Computed properties of FePd6Ru (P4/mmm)

This crystal was modelled from FePd6Ni (P4/mmm; itself a constructed crystal) by replacing Ni by Ru.

Method
PBEsol: plane-wave DFT (Quantum ESPRESSO), gave the structure
MACE-MPA-0: machine-learned potential, relaxed for itself
TM: meta-GGA DFT (VASP), at the PBEsol geometry

Computing times, on virtual CPUs of a shared AMD EPYC server
Method | k-points | One run
PBEsol (Quantum ESPRESSO) | 11×11×5 | 6.5 min on 8 CPUs
TM (VASP) | 11×11×5 | not given
MACE-MPA-0 | n/a | under 1 s on 1 CPU
PBEsol+DMFT (w2dynamics) | 10×10×6 | not given
One run is the wall time to compute the 8-atom cell from scratch, at fixed geometry with those k-points, plus any analysis of its bands, orbitals and charges, which differs between methods. DMFT's k-points and times are for primitive cells, which can have fewer atoms, and one run covers its bands and all the iterations of its loop.

TM is Tao and Mo's meta-GGA, which comes from an expansion of the density matrix. The density of states is a broadened average over interpolated bands, and can be 20% or more from the value at the Fermi level itself. The spins were started parallel, and another order may lie lower.

Structure
{"space_group": "P4/mmm (No. 123)", "abc_angstrom": [3.852, 3.852, 7.653], "angles": [90, 90, 90], "sites": [["Fe", "1a", 0, 0, 0], ["Ru", "1b", 0, 0, 0.5], ["Pd", "1c", 0.5, 0.5, 0], ["Pd", "1d", 0.5, 0.5, 0.5], ["Pd", "4i", 0, 0.5, 0.2473]]}

Properties
Property | Method and value
Formation energy (eV/atom) | MACE-MPA-0 gives 0.046
Spin moment per atom (μB) | TM gives 0.69
Volume per atom (Å³) | MACE-MPA-0 gives 14.87
Bulk modulus (GPa) | MACE-MPA-0 gives 179
Density of states at E_F (states/eV per atom) | TM gives 1.39

Dynamical mean-field theory (PBEsol+DMFT in w2dynamics; U = 6.6 eV and J = 0.82 eV on Fe d; U = 5.1 eV and J = 0.7 eV on Pd d; U = 4.7 eV and J = 0.62 eV on Ru d) describes the paramagnet at 600 K. Such results depend on U and J. The paramagnet is a metal whose carriers scatter strongly off the large moments of Fe, so no mass enhancement is given. It has unscreened d moments of up to 3.0 μB.

Stability
At 0 K, MACE-MPA-0 finds no imaginary vibration in a supercell of 32 atoms. In PBEsol it is unstable against its elements.